Relaxed structures: Im-3m W(110) on Pnma Cr3C2(001)

11 cells of W(110) on 5 of Cr3C2(001), with [1-12] along [120]; the film is strained by +1.5% and −3.8% in the plane and +1.0% along its normal. The learned potential PET-MAD placed the film on the substrate, for up to three pairs of terminations. DFT then relaxed up to 6 Å on each side of the interface, with the rest of the substrate held and the rest of the film rigid, and the same atoms of each slab alone.

The interface (C40Cr60W66), relaxed in r2SCAN+rVV10:
166
Lattice="-5.5796 5.4321 0 -8.3694 -5.4321 0 0 0 36" pbc="T T F"
C -9.071 -2.279 6.516
C -6.281 -2.279 6.516
C -9.071 3.154 6.516
C -6.281 3.154 6.516
C -3.492 3.154 6.516
Cr -7.676 -3.632 6.677
Cr -10.465 1.8 6.677
Cr -7.676 1.8 6.677
Cr -4.886 1.8 6.677
Cr -2.096 1.8 6.677
Cr -10.464 -1.037 7.058
Cr -7.675 -1.037 7.058
Cr -4.885 -1.037 7.058
Cr -2.095 -1.037 7.058
Cr -4.885 4.395 7.058
C -11.859 0.463 7.246
C -9.069 0.463 7.246
C -6.279 0.463 7.246
C -3.49 0.463 7.246
C -0.7 0.463 7.246
Cr -9.067 -2.628 8.604
Cr -6.277 -2.628 8.604
Cr -9.067 2.804 8.604
Cr -6.277 2.804 8.604
Cr -3.487 2.804 8.604
Cr -7.675 -4.669 8.821
Cr -10.465 0.763 8.821
Cr -7.675 0.763 8.821
Cr -4.885 0.763 8.821
Cr -2.095 0.763 8.821
C -10.462 -1.242 9.05
C -7.673 -1.242 9.05
C -4.883 -1.242 9.05
C -2.093 -1.242 9.05
C -4.883 4.19 9.05
C -9.069 -4.109 10.183
C -11.858 1.323 10.183
C -9.069 1.323 10.183
C -6.279 1.323 10.183
C -3.489 1.323 10.183
Cr -11.859 -0.699 10.404
Cr -9.069 -0.699 10.404
Cr -6.279 -0.699 10.404
Cr -3.49 -0.699 10.404
Cr -6.279 4.733 10.404
Cr -10.464 -2.773 10.782
Cr -7.674 -2.773 10.782
Cr -4.884 -2.773 10.782
Cr -7.674 2.659 10.782
Cr -4.884 2.659 10.782
C -13.256 -0.533 11.908
C -10.463 -0.539 11.921
C -7.674 -0.54 11.931
C -4.884 -0.544 11.935
C -2.095 -0.538 11.919
Cr -9.075 -4.403 12.213
Cr -11.873 1.038 12.21
Cr -9.066 1.028 12.206
Cr -6.273 1.018 12.204
Cr -3.484 1.018 12.205
Cr -11.86 -1.695 12.726
Cr -9.069 -1.698 12.749
Cr -6.28 3.74 12.732
Cr -6.28 -1.686 12.765
Cr -3.484 -1.691 12.759
C -10.455 -3.26 13.042
C -7.675 2.182 13.024
C -4.87 2.193 12.999
C -7.69 -3.272 13.09
C -10.481 2.17 13.066
Cr -13.258 -0.047 14.117
Cr -10.485 -0.013 14.111
Cr -4.859 -0.075 14.175
Cr -2.07 -0.08 14.178
Cr -7.684 -0.021 14.158
Cr -6.248 2.037 14.518
Cr -3.442 2.03 14.539
Cr -9.108 -3.376 14.621
Cr -6.316 -3.352 14.596
Cr -9.104 2.059 14.56
C -11.864 -1.383 14.741
C -9.092 -1.359 14.773
C -6.292 -1.366 14.835
C -3.469 -1.412 14.845
C -6.261 4.003 14.784
C -4.816 1.345 15.725
C -7.696 1.415 15.801
C -7.735 -3.799 16.038
C -10.532 1.575 16.006
Cr -10.502 -1.892 16.104
Cr -11.928 0.164 16.148
C -2.103 1.549 16.082
Cr -4.846 3.383 16.095
Cr -4.886 -1.922 16.235
Cr -7.711 -1.843 16.185
Cr -0.589 0.067 16.208
Cr -9.166 0.173 16.181
Cr -7.618 3.397 16.185
Cr -3.349 0.096 16.295
Cr -6.247 0.195 16.273
W -8.091 -3.699 18.224
W -10.671 1.334 18.242
W -7.716 0.832 18.289
W -2.838 2.25 18.267
W -5.954 2.818 18.343
W -3.393 -2.092 18.39
W -6.403 -1.663 18.41
W -9.406 -1.223 18.39
W -12.456 -0.736 18.368
W -1.615 -0.165 18.426
W -4.692 0.335 18.373
W -6.66 -3.899 20.569
W -9.704 -3.401 20.581
W -4.89 -1.91 20.613
W -7.93 -1.424 20.601
W -10.968 -0.933 20.592
W -3.13 0.074 20.618
W -6.174 0.567 20.603
W -9.205 1.056 20.571
W -4.384 2.527 20.589
W -7.428 3.027 20.6
W -5.649 5.001 20.601
W -8.189 -3.643 22.846
W -9.459 -1.172 22.849
W -12.494 -0.678 22.85
W -10.725 1.295 22.848
W -2.861 2.284 22.846
W -3.369 -2.161 22.851
W -6.417 -1.67 22.851
W -1.59 -0.184 22.854
W -4.639 0.311 22.855
W -7.685 0.804 22.852
W -5.904 2.776 22.851
W -6.668 -3.889 25.106
W -9.711 -3.395 25.106
W -4.893 -1.914 25.106
W -7.936 -1.42 25.106
W -10.979 -0.926 25.106
W -3.117 0.062 25.106
W -6.161 0.555 25.106
W -9.204 1.049 25.106
W -4.385 2.531 25.106
W -7.429 3.025 25.106
W -5.653 5 25.106
W -8.188 -3.644 27.352
W -3.369 -2.162 27.352
W -6.412 -1.669 27.352
W -9.456 -1.175 27.352
W -12.499 -0.681 27.352
W -1.593 -0.187 27.352
W -4.637 0.307 27.352
W -7.68 0.801 27.352
W -10.724 1.294 27.352
W -2.861 2.282 27.352
W -5.905 2.776 27.352
W -6.661 -3.894 29.527
W -9.704 -3.4 29.527
W -4.886 -1.919 29.527
W -7.929 -1.425 29.527
W -10.972 -0.931 29.527
W -3.11 0.057 29.527
W -6.154 0.551 29.527
W -9.197 1.044 29.527
W -4.378 2.526 29.527
W -7.422 3.02 29.527
W -5.646 4.995 29.527

The strained slab of Im-3m W(110) alone (W66), relaxed in r2SCAN+rVV10:
66
Lattice="-5.5796 5.4321 0 -8.3694 -5.4321 0 0 0 25.6" pbc="T T F"
W -8.205 -3.637 7.221
W -3.386 -2.155 7.221
W -6.43 -1.662 7.22
W -9.473 -1.168 7.221
W -12.516 -0.674 7.221
W -1.611 -0.18 7.221
W -4.654 0.313 7.221
W -7.698 0.807 7.221
W -10.741 1.301 7.221
W -2.879 2.289 7.221
W -5.922 2.782 7.221
W -6.685 -3.884 9.408
W -9.728 -3.39 9.408
W -4.909 -1.909 9.408
W -7.953 -1.415 9.408
W -10.996 -0.921 9.408
W -3.134 0.067 9.408
W -6.178 0.561 9.408
W -9.221 1.054 9.408
W -4.402 2.536 9.408
W -7.446 3.03 9.408
W -5.67 5.005 9.408
W -8.207 -3.636 11.679
W -3.388 -2.155 11.678
W -6.432 -1.661 11.679
W -9.475 -1.167 11.678
W -12.519 -0.673 11.678
W -1.613 -0.179 11.678
W -4.656 0.314 11.678
W -7.7 0.808 11.678
W -10.743 1.302 11.678
W -2.881 2.29 11.678
W -5.925 2.784 11.678
W -6.686 -3.883 13.931
W -9.729 -3.389 13.931
W -4.91 -1.907 13.931
W -7.954 -1.413 13.931
W -10.997 -0.92 13.931
W -3.135 0.068 13.931
W -6.178 0.562 13.931
W -9.222 1.056 13.931
W -4.403 2.537 13.931
W -7.447 3.031 13.931
W -5.671 5.006 13.931
W -8.205 -3.637 16.177
W -3.387 -2.156 16.177
W -6.43 -1.662 16.177
W -9.473 -1.168 16.177
W -12.517 -0.675 16.177
W -1.611 -0.181 16.177
W -4.655 0.313 16.177
W -7.698 0.807 16.177
W -10.741 1.301 16.177
W -2.879 2.288 16.177
W -5.923 2.782 16.177
W -6.679 -3.887 18.352
W -9.722 -3.394 18.352
W -4.903 -1.912 18.352
W -7.947 -1.418 18.352
W -10.99 -0.925 18.352
W -3.128 0.063 18.352
W -6.171 0.557 18.352
W -9.215 1.051 18.352
W -4.396 2.532 18.352
W -7.439 3.026 18.352
W -5.664 5.001 18.352

The interface (C40Cr60W66), relaxed in r2SCAN+rVV10:
166
Lattice="-5.5796 5.4321 0 -8.3694 -5.4321 0 0 0 36" pbc="T T F"
Cr -13.249 -0.048 6.537
Cr -10.46 -0.048 6.537
Cr -7.67 -0.048 6.537
Cr -4.88 -0.048 6.537
Cr -2.09 -0.048 6.537
Cr -9.071 -3.447 6.712
Cr -6.281 -3.447 6.712
Cr -9.071 1.985 6.712
Cr -6.281 1.985 6.712
Cr -3.491 1.985 6.712
C -11.855 -1.372 6.962
C -9.065 -1.372 6.962
C -6.275 -1.372 6.962
C -3.486 -1.371 6.962
C -6.275 4.06 6.962
C -7.674 -3.994 7.992
C -10.464 1.438 7.992
C -7.674 1.438 7.992
C -4.884 1.438 7.992
C -2.095 1.438 7.992
Cr -10.461 -2.012 8.204
Cr -7.671 -2.012 8.204
Cr -4.881 -2.012 8.204
Cr -7.671 3.42 8.204
Cr -4.881 3.42 8.204
Cr -11.856 0.064 8.592
Cr -9.067 0.064 8.592
Cr -6.277 0.064 8.592
Cr -3.487 0.064 8.592
Cr -0.697 0.064 8.592
C -9.066 -2.156 9.771
C -6.276 -2.156 9.771
C -3.486 -2.156 9.771
C -6.276 3.276 9.771
C -3.486 3.276 9.771
Cr -7.672 -3.702 10.039
Cr -10.461 1.73 10.039
Cr -7.672 1.73 10.039
Cr -4.882 1.73 10.039
Cr -2.092 1.73 10.039
Cr -10.462 -1.001 10.577
Cr -7.672 -1.001 10.577
Cr -4.882 -1.001 10.577
Cr -2.093 -1.001 10.577
Cr -4.882 4.431 10.577
C -11.856 0.556 10.842
C -9.066 0.556 10.842
C -6.277 0.556 10.842
C -3.487 0.556 10.842
C -0.697 0.556 10.842
Cr -9.064 -2.641 12.023
Cr -6.269 -2.645 12.025
Cr -9.062 2.794 12.03
Cr -6.277 2.803 12.026
Cr -3.489 2.8 12.033
Cr -7.68 -4.693 12.378
Cr -10.469 0.726 12.362
Cr -7.665 0.722 12.364
Cr -4.875 0.731 12.372
Cr -2.091 0.745 12.377
C -10.471 -1.295 12.589
C -7.665 -1.302 12.574
C -4.872 -1.294 12.581
C -2.089 -1.292 12.602
C -4.892 4.143 12.606
C -9.069 -4.106 13.731
C -11.863 1.311 13.703
C -9.073 1.298 13.67
C -6.269 1.286 13.709
C -3.48 1.306 13.729
Cr -11.876 -0.708 13.917
Cr -9.065 -0.732 13.896
Cr -6.263 -0.72 13.918
Cr -3.481 -0.696 13.929
Cr -6.294 4.749 13.92
Cr -4.885 -2.783 14.217
Cr -7.665 2.613 14.205
Cr -4.897 2.631 14.215
Cr -10.472 -2.765 14.257
Cr -7.662 -2.771 14.261
C -10.463 -0.575 15.423
C -7.64 -0.602 15.376
C -4.865 -0.531 15.389
C -13.258 -0.419 15.515
C -2.117 -0.395 15.487
Cr -11.882 1.017 15.747
Cr -9.159 0.988 15.671
Cr -9.081 -4.371 15.815
Cr -6.339 0.99 15.787
Cr -3.543 1.054 15.809
Cr -11.914 -1.771 16.121
Cr -6.312 3.738 16.055
Cr -6.157 -1.774 16.246
Cr -8.98 -1.742 16.23
Cr -3.431 -1.747 16.174
C -7.723 2.215 16.311
C -10.408 2.162 16.586
C -5.007 2.191 16.721
C -10.506 -3.214 16.794
C -7.614 -3.221 16.751
W -13.316 -0.501 18.025
W -2.362 -0.101 18.096
W -10.363 -1.001 18.212
W -5.423 0.41 18.241
W -8.512 0.948 18.187
W -6.047 -3.912 18.312
W -6.729 2.828 18.272
W -9.046 -3.478 18.377
W -4.294 -1.996 18.431
W -7.334 -1.472 18.379
W -3.666 2.36 18.375
W -8.813 -1.233 20.547
W -11.839 -0.76 20.48
W -0.911 -0.29 20.461
W -3.943 0.206 20.529
W -7 0.711 20.52
W -10.046 1.2 20.529
W -5.227 2.693 20.535
W -8.262 3.18 20.524
W -7.516 -3.734 20.576
W -10.555 -3.236 20.584
W -5.758 -1.739 20.584
W -9.037 -3.483 22.795
W -4.211 -1.998 22.797
W -7.264 -1.497 22.808
W -10.311 -1.004 22.795
W -13.348 -0.521 22.782
W -2.437 -0.029 22.783
W -5.485 0.475 22.788
W -8.531 0.969 22.786
W -11.571 1.455 22.79
W -3.712 2.45 22.792
W -6.75 2.944 22.783
W -7.513 -3.725 25.047
W -10.556 -3.231 25.047
W -5.738 -1.75 25.047
W -8.781 -1.256 25.047
W -11.825 -0.762 25.047
W -0.919 -0.268 25.047
W -3.963 0.226 25.047
W -7.006 0.719 25.047
W -10.049 1.213 25.047
W -5.231 2.695 25.047
W -8.274 3.188 25.047
W -9.033 -3.48 27.293
W -4.214 -1.998 27.293
W -7.257 -1.505 27.293
W -10.301 -1.011 27.293
W -13.344 -0.517 27.293
W -2.439 -0.023 27.293
W -5.482 0.471 27.293
W -8.526 0.964 27.293
W -11.569 1.458 27.293
W -3.707 2.446 27.293
W -6.75 2.94 27.293
W -7.506 -3.73 29.468
W -10.549 -3.236 29.468
W -5.731 -1.755 29.468
W -8.774 -1.261 29.468
W -11.818 -0.767 29.468
W -0.912 -0.273 29.468
W -3.955 0.221 29.468
W -6.999 0.714 29.468
W -10.042 1.208 29.468
W -5.223 2.69 29.468
W -8.267 3.184 29.468
